Relaxed structures from a DFT study of cyclo[C(CHCH3)CHCHCHCH] adsorbed on Ir(111) precovered with 5.8 O per nm²

They can include metastable forms and reference structures, such as a clean host or a free molecule. Learned potentials proposed many of the starting structures, and made any amorphous part.

A slab (C7H8Ir96O6), relaxed in rev-vdW-DF2 with the first 64 atoms held:
117
Lattice="10.9144 0 0 -5.4572 9.4522 0 0 0 27.5" pbc="T T F"
Ir 1.364 0.788 6
Ir 4.093 0.788 6
Ir 6.822 0.788 6
Ir 9.55 0.788 6
Ir 0 3.151 6
Ir 2.729 3.151 6
Ir 5.457 3.151 6
Ir 8.186 3.151 6
Ir -1.364 5.514 6
Ir 1.364 5.514 6
Ir 4.093 5.514 6
Ir 6.822 5.514 6
Ir -2.729 7.877 6
Ir 0 7.877 6
Ir 2.729 7.877 6
Ir 5.457 7.877 6
Ir 0 0 8.228
Ir 2.729 0 8.228
Ir 5.457 0 8.228
Ir 8.186 0 8.228
Ir -1.364 2.363 8.228
Ir 1.364 2.363 8.228
Ir 4.093 2.363 8.228
Ir 6.822 2.363 8.228
Ir -2.729 4.726 8.228
Ir 0 4.726 8.228
Ir 2.729 4.726 8.228
Ir 5.457 4.726 8.228
Ir -4.093 7.089 8.228
Ir -1.364 7.089 8.228
Ir 1.364 7.089 8.228
Ir 4.093 7.089 8.228
Ir 0 1.575 10.456
Ir 2.729 1.575 10.456
Ir 5.457 1.575 10.456
Ir 8.186 1.575 10.456
Ir -1.364 3.938 10.456
Ir 1.364 3.938 10.456
Ir 4.093 3.938 10.456
Ir 6.822 3.938 10.456
Ir -2.729 6.301 10.456
Ir 0 6.301 10.456
Ir 2.729 6.301 10.456
Ir 5.457 6.301 10.456
Ir -4.093 8.665 10.456
Ir -1.364 8.665 10.456
Ir 1.364 8.665 10.456
Ir 4.093 8.665 10.456
Ir 1.364 0.788 12.684
Ir 4.093 0.788 12.684
Ir 6.822 0.788 12.684
Ir 9.55 0.788 12.684
Ir 0 3.151 12.684
Ir 2.729 3.151 12.684
Ir 5.457 3.151 12.684
Ir 8.186 3.151 12.684
Ir -1.364 5.514 12.684
Ir 1.364 5.514 12.684
Ir 4.093 5.514 12.684
Ir 6.822 5.514 12.684
Ir -2.729 7.877 12.684
Ir 0 7.877 12.684
Ir 2.729 7.877 12.684
Ir 5.457 7.877 12.684
Ir 8.192 0.014 14.894
Ir 9.541 2.349 14.893
Ir 1.367 2.354 14.866
Ir 4.106 2.364 14.91
Ir 6.817 2.365 14.857
Ir -2.703 4.737 14.902
Ir 0.005 4.727 14.948
Ir 2.705 4.74 14.931
Ir 5.463 4.713 14.909
Ir -1.368 7.092 14.898
Ir 1.366 7.086 14.949
Ir 4.103 7.091 14.866
Ir 6.823 7.084 14.922
Ir -5.449 9.446 14.939
Ir 0.002 9.424 14.904
Ir -2.725 9.451 14.927
Ir 0.005 1.504 17.137
Ir 2.76 1.558 17.09
Ir 5.454 1.567 17.096
Ir -1.356 3.933 17.123
Ir 6.827 3.943 17.094
Ir -2.733 6.281 17.086
Ir 5.487 6.283 17.09
Ir -1.355 8.678 17.095
Ir 1.372 8.66 17.126
Ir 4.159 8.696 17.144
Ir 8.203 1.565 17.222
Ir 4.193 3.884 17.173
Ir 1.368 3.957 17.193
Ir 2.717 6.29 17.195
Ir -4.105 8.671 17.181
Ir -0.033 6.321 17.294
O 0.002 3.063 18.435
O 2.771 3.08 18.441
O 4.182 5.518 18.446
O 2.808 7.919 18.437
O 6.733 0.793 18.461
O 8.138 3.224 18.459
C -2.409 6.308 19.206
C -1.244 8.377 19.222
C -0.949 6.027 19.326
C -0.25 7.27 19.334
C -2.573 7.761 19.257
C -3.853 8.447 19.351
H 6.26 7.747 19.629
H -3.139 5.653 19.692
H -1.051 9.335 19.712
H -0.568 5.102 19.761
H 0.74 7.419 19.765
H 2.306 1.007 19.873
H 0.563 0.75 20.07
C 1.546 0.271 20.17
H 1.699 0.028 21.237

A slab (C7H8Ir96O6), relaxed in rev-vdW-DF2 with the first 64 atoms held:
117
Lattice="10.9144 0 0 -5.4572 9.4522 0 0 0 27.5" pbc="T T F"
Ir 1.364 0.788 6
Ir 4.093 0.788 6
Ir 6.822 0.788 6
Ir 9.55 0.788 6
Ir 0 3.151 6
Ir 2.729 3.151 6
Ir 5.457 3.151 6
Ir 8.186 3.151 6
Ir -1.364 5.514 6
Ir 1.364 5.514 6
Ir 4.093 5.514 6
Ir 6.822 5.514 6
Ir -2.729 7.877 6
Ir 0 7.877 6
Ir 2.729 7.877 6
Ir 5.457 7.877 6
Ir 0 0 8.228
Ir 2.729 0 8.228
Ir 5.457 0 8.228
Ir 8.186 0 8.228
Ir -1.364 2.363 8.228
Ir 1.364 2.363 8.228
Ir 4.093 2.363 8.228
Ir 6.822 2.363 8.228
Ir -2.729 4.726 8.228
Ir 0 4.726 8.228
Ir 2.729 4.726 8.228
Ir 5.457 4.726 8.228
Ir -4.093 7.089 8.228
Ir -1.364 7.089 8.228
Ir 1.364 7.089 8.228
Ir 4.093 7.089 8.228
Ir 0 1.575 10.456
Ir 2.729 1.575 10.456
Ir 5.457 1.575 10.456
Ir 8.186 1.575 10.456
Ir -1.364 3.938 10.456
Ir 1.364 3.938 10.456
Ir 4.093 3.938 10.456
Ir 6.822 3.938 10.456
Ir -2.729 6.301 10.456
Ir 0 6.301 10.456
Ir 2.729 6.301 10.456
Ir 5.457 6.301 10.456
Ir -4.093 8.665 10.456
Ir -1.364 8.665 10.456
Ir 1.364 8.665 10.456
Ir 4.093 8.665 10.456
Ir 1.364 0.788 12.684
Ir 4.093 0.788 12.684
Ir 6.822 0.788 12.684
Ir 9.55 0.788 12.684
Ir 0 3.151 12.684
Ir 2.729 3.151 12.684
Ir 5.457 3.151 12.684
Ir 8.186 3.151 12.684
Ir -1.364 5.514 12.684
Ir 1.364 5.514 12.684
Ir 4.093 5.514 12.684
Ir 6.822 5.514 12.684
Ir -2.729 7.877 12.684
Ir 0 7.877 12.684
Ir 2.729 7.877 12.684
Ir 5.457 7.877 12.684
Ir 2.733 0.005 14.935
Ir 1.348 2.347 14.9
Ir 4.111 2.344 14.894
Ir 6.84 2.353 14.889
Ir 9.537 2.351 14.895
Ir -2.717 4.727 14.917
Ir 0.014 4.742 14.917
Ir 2.728 4.722 14.928
Ir 5.448 4.721 14.896
Ir -4.078 7.096 14.896
Ir -1.369 7.097 14.895
Ir 1.343 7.095 14.922
Ir 4.102 7.102 14.895
Ir 0.011 9.447 14.937
Ir 2.733 9.445 14.861
Ir -5.443 9.439 14.951
Ir 2.745 1.572 17.1
Ir -1.4 3.931 17.077
Ir 6.868 3.964 17.103
Ir -2.749 6.252 17.095
Ir 2.727 6.285 17.095
Ir 5.477 6.298 17.05
Ir 1.384 8.633 17.139
Ir -1.353 8.693 17.107
Ir 0.041 1.544 17.167
Ir 5.452 1.571 17.158
Ir 8.196 1.592 17.203
Ir 1.376 4.007 17.172
Ir 4.098 4.015 17.174
Ir 4.169 8.601 17.211
Ir -4.056 8.657 17.19
Ir -0.041 6.324 17.261
O 2.741 3.114 18.449
O -0.028 3.196 18.414
O 5.514 3.226 18.424
O 6.793 0.763 18.464
O 9.605 0.755 18.468
O 2.76 7.776 18.461
C -2.394 6.299 19.204
C -1.219 8.364 19.229
C -0.935 6.013 19.308
C -0.232 7.251 19.324
C -2.55 7.755 19.261
C -3.825 8.448 19.361
H 6.282 7.752 19.634
H -0.552 5.081 19.725
H -3.119 5.656 19.712
H 0.765 7.39 19.743
H -1.02 9.316 19.728
H 2.35 0.999 19.881
H 0.604 0.753 20.093
C 1.585 0.27 20.181
H 1.746 0.023 21.247

A slab (C7H8Ir96O6), relaxed in rev-vdW-DF2 with the first 64 atoms held:
117
Lattice="10.9144 0 0 -5.4572 9.4522 0 0 0 27.5" pbc="T T F"
Ir 1.364 0.788 6
Ir 4.093 0.788 6
Ir 6.822 0.788 6
Ir 9.55 0.788 6
Ir 0 3.151 6
Ir 2.729 3.151 6
Ir 5.457 3.151 6
Ir 8.186 3.151 6
Ir -1.364 5.514 6
Ir 1.364 5.514 6
Ir 4.093 5.514 6
Ir 6.822 5.514 6
Ir -2.729 7.877 6
Ir 0 7.877 6
Ir 2.729 7.877 6
Ir 5.457 7.877 6
Ir 0 0 8.228
Ir 2.729 0 8.228
Ir 5.457 0 8.228
Ir 8.186 0 8.228
Ir -1.364 2.363 8.228
Ir 1.364 2.363 8.228
Ir 4.093 2.363 8.228
Ir 6.822 2.363 8.228
Ir -2.729 4.726 8.228
Ir 0 4.726 8.228
Ir 2.729 4.726 8.228
Ir 5.457 4.726 8.228
Ir -4.093 7.089 8.228
Ir -1.364 7.089 8.228
Ir 1.364 7.089 8.228
Ir 4.093 7.089 8.228
Ir 0 1.575 10.456
Ir 2.729 1.575 10.456
Ir 5.457 1.575 10.456
Ir 8.186 1.575 10.456
Ir -1.364 3.938 10.456
Ir 1.364 3.938 10.456
Ir 4.093 3.938 10.456
Ir 6.822 3.938 10.456
Ir -2.729 6.301 10.456
Ir 0 6.301 10.456
Ir 2.729 6.301 10.456
Ir 5.457 6.301 10.456
Ir -4.093 8.665 10.456
Ir -1.364 8.665 10.456
Ir 1.364 8.665 10.456
Ir 4.093 8.665 10.456
Ir 1.364 0.788 12.684
Ir 4.093 0.788 12.684
Ir 6.822 0.788 12.684
Ir 9.55 0.788 12.684
Ir 0 3.151 12.684
Ir 2.729 3.151 12.684
Ir 5.457 3.151 12.684
Ir 8.186 3.151 12.684
Ir -1.364 5.514 12.684
Ir 1.364 5.514 12.684
Ir 4.093 5.514 12.684
Ir 6.822 5.514 12.684
Ir -2.729 7.877 12.684
Ir 0 7.877 12.684
Ir 2.729 7.877 12.684
Ir 5.457 7.877 12.684
Ir 8.202 0.022 14.934
Ir -1.352 2.357 14.92
Ir 1.383 2.37 14.909
Ir 4.089 2.363 14.909
Ir 6.826 2.359 14.917
Ir -2.723 4.716 14.906
Ir -0.014 4.723 14.878
Ir 2.729 4.738 14.89
Ir 5.474 4.739 14.901
Ir -4.09 7.087 14.949
Ir -1.364 7.082 14.934
Ir 1.372 7.078 14.898
Ir 4.085 7.082 14.896
Ir -2.74 9.428 14.904
Ir 0.024 9.433 14.891
Ir 5.44 9.439 14.899
Ir 0.034 1.591 17.072
Ir 5.454 1.552 17.054
Ir -1.344 3.918 17.093
Ir 1.342 3.929 17.097
Ir 4.114 3.907 17.088
Ir 6.813 3.921 17.084
Ir -0.032 6.298 17.12
Ir -1.304 8.615 17.119
Ir 1.381 8.692 17.104
Ir 2.756 1.648 17.188
Ir -2.688 6.292 17.183
Ir 5.496 6.254 17.163
Ir -4.038 8.649 17.183
Ir 4.074 8.723 17.185
Ir 8.193 1.611 17.276
Ir 2.72 6.288 17.285
O 4.163 0.746 18.448
O 1.36 0.838 18.45
O 5.491 7.858 18.44
O 1.232 5.429 18.474
O 4.176 5.367 18.482
O 2.654 7.995 18.504
C -1.544 3.647 19.223
C 6.999 3.635 19.207
C 7.475 2.227 19.318
C 8.901 2.234 19.325
C 8.179 4.496 19.271
C -2.77 5.95 19.355
H 7.139 6.306 19.623
H 6.862 1.435 19.747
H 6.064 3.949 19.683
H -0.612 3.956 19.704
H 9.517 1.444 19.754
H -0.68 6.334 19.903
H -1.767 7.73 20.064
C -1.698 6.639 20.18
H -1.849 6.404 21.249
